Relaxed structures from a DFT study of a free-standing (010) film of 6 cation layers cut from polar orthorhombic (Pca21) HfO2; polar axis c, with 2 × (O added as a peroxide) on each face per 26 Å² cell

They can include metastable forms, forms that only their symmetry keeps from distorting, and reference structures, such as a clean host or a free molecule. Many lattices were held, and may come from another functional. Learned potentials proposed many of the starting structures, and made any amorphous part.

A film (12 Hf and 28 O atoms), relaxed in r2SCAN+rVV10:
40
Lattice="5.0381 0 0 0 5.2247 0 0 0 29.5" pbc="T T F"
O 4.406 3.422 7.023
O 0.262 4.508 7.07
O 2.92 0.821 7.456
O 1.849 1.875 7.553
Hf 1.247 0.093 8.546
Hf 3.643 2.479 8.571
O 2.487 3.965 9.489
O 4.99 3.791 9.601
O 4.959 1.238 9.689
O 2.453 1.278 10.1
Hf 1.221 2.756 10.891
Hf 3.76 5.051 10.908
O 3.039 3.317 11.874
O 0.56 4.564 11.869
O 0.497 1.914 12.564
O 3.09 0.672 12.655
Hf 1.227 0.17 13.584
Hf 3.734 2.443 13.587
O 5.006 3.848 14.546
O 2.474 3.999 14.543
O 5.006 1.236 14.954
O 2.474 1.387 14.957
Hf 1.227 2.782 15.916
Hf 3.734 5.055 15.912
O 3.091 3.285 16.845
O 0.497 4.526 16.936
O 3.039 0.705 17.625
O 0.56 1.952 17.63
Hf 1.221 0.144 18.608
Hf 3.76 2.438 18.591
O 2.453 3.89 19.399
O 4.96 3.85 19.81
O 4.99 1.179 19.899
O 2.487 1.353 20.011
Hf 3.643 5.091 20.929
Hf 1.247 2.705 20.954
O 1.851 4.487 21.948
O 2.921 3.432 22.044
O 0.264 1.894 22.43
O 4.408 0.807 22.477

A film (12 Hf and 28 O atoms), relaxed in r2SCAN+rVV10:
40
Lattice="5.0381 0 0 0 5.2247 0 0 0 29" pbc="T T F"
O 3.228 0.594 7.018
O 0.71 2.014 7.017
O 1.757 3.067 7.026
O 4.276 4.765 7.026
Hf 1.2 0.05 7.987
Hf 3.72 2.558 7.987
O 0.014 3.715 9.114
O 2.532 4.117 9.115
O 5.006 1.157 9.307
O 2.487 1.452 9.306
Hf 1.285 2.744 10.412
Hf 3.802 5.091 10.411
O 3.062 3.315 11.405
O 0.542 4.522 11.4
O 3.012 0.725 12.065
O 0.492 1.893 12.071
Hf 1.23 0.163 13.082
Hf 3.753 2.45 13.089
O 2.496 4.009 14.046
O 5.022 3.835 14.063
O 2.496 1.382 14.443
O 5.02 1.218 14.458
Hf 1.247 2.771 15.418
Hf 3.75 5.049 15.422
O 3.101 3.276 16.35
O 0.51 4.512 16.446
O 3.048 0.699 17.129
O 0.57 1.94 17.129
Hf 1.234 0.136 18.113
Hf 3.774 2.432 18.095
O 2.467 3.883 18.903
O 4.973 3.843 19.316
O 5.004 1.172 19.402
O 2.502 1.346 19.516
Hf 3.657 5.084 20.433
Hf 1.261 2.698 20.458
O 2.934 3.427 21.548
O 1.863 4.481 21.45
O 0.274 1.89 21.933
O 4.421 0.801 21.983
